Relaxed surfaces of ZnMn4S8 (R-3m)

Miller indices refer to the conventional cell with roughly a = 6.7 Å, c = 18.3 Å. A slab's termination, or an adsorbate's site, needn't be the most stable one. Unless it was free, the lattice is the bulk crystal's, which may come from another functional.

A (0001) slab (8 Mn, 16 S and 2 Zn atoms, net moment 10.2 μB), relaxed in r2SCAN with the first 12 atoms held:
26
Lattice="6.8828 0 0 -3.4414 5.9607 0 0 0 24.5002" pbc="T T F"
S -1.643 3.025 9.819
S 1.643 3.025 9.819
S 0 5.871 9.819
Zn 0 3.974 11.44
S 3.441 1.987 13.107
S 0 2.076 13.06
S -1.643 4.922 13.06
S 1.643 4.922 13.06
Mn 0 0 14.4
Mn 3.441 0 14.4
Mn -1.721 2.98 14.4
Mn 1.721 2.98 14.4
S 1.692 0.977 7.2
S 5.191 0.977 7.2
S 0 3.974 7.185
S 3.441 4.007 7.2
Mn 0 1.976 8.46
Mn 3.441 1.987 8.501
Mn -1.73 4.973 8.46
Mn 1.73 4.973 8.46
S 0 0 9.753
S 0 3.974 15.7
S 1.706 0.985 15.851
S 5.177 0.985 15.851
S 3.441 3.99 15.851
Zn 3.441 1.987 16.804

A (0001) slab (16 Mn, 32 S and 4 Zn atoms, net moment 19.4 μB), relaxed in r2SCAN:
52
Lattice="6.8828 0 0 0 11.9214 0 0 0 26.1206" pbc="T T F"
Zn 0 0.042 7.722
S 0 9.901 8.611
S 1.784 0.993 8.661
S 5.099 0.993 8.661
S 3.441 9.865 8.702
S 3.441 4.077 8.844
S 1.753 6.872 8.817
S 5.129 6.872 8.817
S 0 3.989 8.858
Mn 3.441 7.897 10.044
Mn 1.746 10.892 9.981
Mn 5.137 10.892 9.981
Mn 0 2.013 10.109
Mn 0 7.814 10.137
Mn 3.441 2.126 10.219
Mn 1.735 4.96 10.152
Mn 5.148 4.96 10.152
S 3.441 11.809 11.331
S 0 11.876 11.273
S 3.441 5.975 11.419
S 1.783 8.991 11.351
S 5.1 8.991 11.351
S 1.644 3.015 11.53
S 5.239 3.015 11.53
S 0 5.83 11.548
Zn 3.441 9.956 12.997
Zn 0 3.952 13.124
S 3.441 8.079 14.573
S 1.797 10.893 14.591
S 5.086 10.893 14.591
S 0 7.933 14.702
S 3.441 2.032 14.847
S 0 2.099 14.79
S 1.658 4.917 14.77
S 5.225 4.917 14.77
Mn 0 11.782 15.902
Mn 3.441 6.095 15.983
Mn 1.707 8.948 15.969
Mn 5.176 8.948 15.969
Mn 3.441 11.896 16.011
Mn 1.696 3.016 16.139
Mn 5.187 3.016 16.139
Mn 0 6.011 16.077
S 1.688 7.036 17.304
S 5.195 7.036 17.304
S 0 9.831 17.277
S 3.441 9.919 17.263
S 0 4.044 17.418
S 1.658 0.994 17.459
S 5.225 0.994 17.459
S 3.441 4.007 17.509
Zn 3.441 1.945 18.399

A (01-12) slab (12 Mn, 24 S and 3 Zn atoms, net moment 16.4 μB), relaxed in r2SCAN with the first 13 atoms held:
39
Lattice="6.8828 0 0 0 7.1303 0 0 0 26.8726" pbc="T T F"
S 1.643 5.743 12.089
S 5.24 5.743 12.089
Zn 0 0.486 12.205
Mn 0 4.052 12.205
Mn 3.441 4.052 12.205
S 1.643 2.361 12.32
S 5.24 2.361 12.32
S 0 4.018 14.575
S 0 0.774 14.683
Mn 1.721 2.391 14.679
Mn 5.162 2.391 14.679
S 3.441 4.007 14.675
S 3.441 0.763 14.783
S 1.797 1.665 6.827
S 5.086 1.665 6.827
Mn 3.441 0.011 7.111
S 1.656 5.653 7.348
S 5.227 5.653 7.348
Mn 0 0.232 7.351
Zn 3.441 2.316 8.39
Mn 1.671 5.76 9.693
Mn 5.212 5.76 9.693
S 3.441 0.224 9.773
S 0 0.267 9.774
S 0 4.101 9.846
S 3.441 4.144 9.751
S 1.779 2.374 17.02
S 5.104 2.374 17.02
S 1.817 6.136 17.021
S 5.066 6.136 17.021
Mn 3.441 0.686 17.11
Mn 0 0.629 17.198
Zn 3.441 4.153 17.498
S 3.441 0.615 19.429
Mn 1.682 6.134 19.37
Mn 5.2 6.134 19.37
S 0 0.627 19.552
S 0 4.665 19.729
S 3.441 4.609 19.766

A (01-15) slab (16 Mn, 32 S and 4 Zn atoms, net moment 21 μB), relaxed in r2SCAN with the first 20 atoms held:
52
Lattice="6.8828 0 0 3.4414 11.5648 0 0 0 26.2675" pbc="T T F"
Mn 1.721 0.662 10.88
Mn 5.162 0.662 10.88
Zn 6.883 6.444 10.88
S 6.883 2.177 11.482
S 3.441 2.124 11.568
S 5.24 8.089 11.786
S 8.526 8.089 11.786
Mn 3.441 9.667 12.405
Mn 6.883 9.667 12.405
S 5.24 11.244 13.025
S 8.526 11.244 13.025
S 6.883 5.644 13.243
S 3.441 5.591 13.329
Zn 3.441 1.324 13.931
Mn 5.162 7.106 13.931
Mn 8.604 7.106 13.931
S 6.883 8.622 14.533
S 3.441 8.569 14.619
S 1.798 2.968 14.837
S 5.085 2.968 14.837
S 3.441 4.579 7.12
S 6.883 4.392 7.38
Mn 1.756 5.824 8.161
Mn 5.127 5.824 8.161
Zn 6.883 0.355 8.289
S 3.441 7.269 8.649
S 6.883 7.308 8.62
S 1.737 1.707 8.703
S 5.146 1.707 8.703
Mn 3.441 3.481 9.23
Mn 6.883 3.272 9.398
S 3.441 10.67 10.156
S 1.623 4.686 10.255
S 5.26 4.686 10.255
S 6.883 10.709 10.287
Mn 6.883 4.509 15.443
Mn 3.441 4.552 15.448
S 5.15 6.047 16.024
S 8.616 6.047 16.024
S 3.441 0.536 16.224
S 6.883 0.538 16.242
Zn 3.441 9.631 16.64
Mn 1.725 1.977 16.996
Mn 5.158 1.977 16.996
S 6.883 3.441 17.583
S 3.441 3.509 17.553
S 5.095 9.574 18.314
S 8.671 9.574 18.314
Mn 6.883 11.11 18.42
Mn 3.441 11.187 18.764
S 1.778 1.081 19.161
S 5.105 1.081 19.161

A (01-12) slab (36 Mn, 72 S and 9 Zn atoms, net moment 51.8 μB), relaxed in r2SCAN with the first 39 atoms held:
117
Lattice="6.8828 0 0 0 21.3909 0 0 0 26.8726" pbc="T T F"
S 1.643 5.743 12.089
S 5.24 5.743 12.089
S 1.643 12.873 12.089
S 5.24 12.873 12.089
S 1.643 20.003 12.089
S 5.24 20.003 12.089
Zn 0 0.486 12.205
Mn 0 4.052 12.205
Mn 3.441 4.052 12.205
Zn 0 7.617 12.205
Mn 0 11.182 12.205
Mn 3.441 11.182 12.205
Zn 0 14.747 12.205
Mn 0 18.312 12.205
Mn 3.441 18.312 12.205
S 1.643 2.361 12.32
S 5.24 2.361 12.32
S 1.643 9.491 12.32
S 5.24 9.491 12.32
S 1.643 16.621 12.32
S 5.24 16.621 12.32
S 0 4.018 14.575
S 0 11.148 14.575
S 0 18.278 14.575
S 0 0.774 14.683
Mn 1.721 2.391 14.679
Mn 5.162 2.391 14.679
S 3.441 4.007 14.675
S 0 7.905 14.683
Mn 1.721 9.521 14.679
Mn 5.162 9.521 14.679
S 3.441 11.137 14.675
S 0 15.035 14.683
Mn 1.721 16.651 14.679
Mn 5.162 16.651 14.679
S 3.441 18.267 14.675
S 3.441 0.763 14.783
S 3.441 7.894 14.783
S 3.441 15.024 14.783
S 1.796 1.667 6.821
S 5.087 1.667 6.821
S 1.796 8.797 6.821
S 5.087 8.797 6.821
S 1.796 15.927 6.821
S 5.087 15.927 6.821
Mn 3.441 0.015 7.111
Mn 3.441 7.145 7.111
Mn 3.441 14.275 7.111
Mn 0 0.236 7.35
S 1.656 5.657 7.347
S 5.227 5.657 7.347
Mn 0 7.366 7.35
S 1.656 12.787 7.347
S 5.227 12.787 7.347
Mn 0 14.496 7.35
S 1.656 19.917 7.347
S 5.227 19.917 7.347
Zn 3.441 2.324 8.379
Zn 3.441 9.454 8.379
Zn 3.441 16.584 8.379
S 3.441 4.145 9.744
Mn 1.673 5.761 9.692
Mn 5.21 5.761 9.692
S 3.441 11.275 9.744
Mn 1.673 12.891 9.692
Mn 5.21 12.891 9.692
S 3.441 18.405 9.744
Mn 1.673 20.021 9.692
Mn 5.21 20.021 9.692
S 3.441 0.229 9.771
S 0 0.27 9.774
S 0 4.097 9.849
S 0 7.4 9.774
S 3.441 7.359 9.771
S 0 11.227 9.849
S 0 14.53 9.774
S 3.441 14.49 9.771
S 0 18.357 9.849
S 1.751 6.128 17.013
S 5.132 6.128 17.013
S 1.751 13.259 17.013
S 5.132 13.259 17.013
S 1.751 20.389 17.013
S 5.132 20.389 17.013
Mn 3.441 0.577 17.055
S 1.725 2.28 17.06
S 5.158 2.28 17.06
Mn 3.441 7.707 17.055
S 1.725 9.411 17.06
S 5.158 9.411 17.06
Mn 3.441 14.837 17.055
S 1.725 16.541 17.06
S 5.158 16.541 17.06
Mn 0 0.566 17.215
Mn 0 7.696 17.215
Mn 0 14.826 17.215
Zn 3.441 2.91 18.659
Zn 3.441 10.041 18.659
Zn 3.441 17.171 18.659
Mn 1.653 6.109 19.383
Mn 5.23 6.109 19.383
Mn 1.653 13.24 19.383
Mn 5.23 13.24 19.383
Mn 1.653 20.37 19.383
Mn 5.23 20.37 19.383
S 3.441 0.627 19.459
S 3.441 7.758 19.459
S 3.441 14.888 19.459
S 0 0.587 19.609
S 0 7.717 19.609
S 0 14.847 19.609
S 0 4.631 19.763
S 0 11.761 19.763
S 0 18.891 19.763
S 3.441 4.676 20.008
S 3.441 11.807 20.008
S 3.441 18.937 20.008
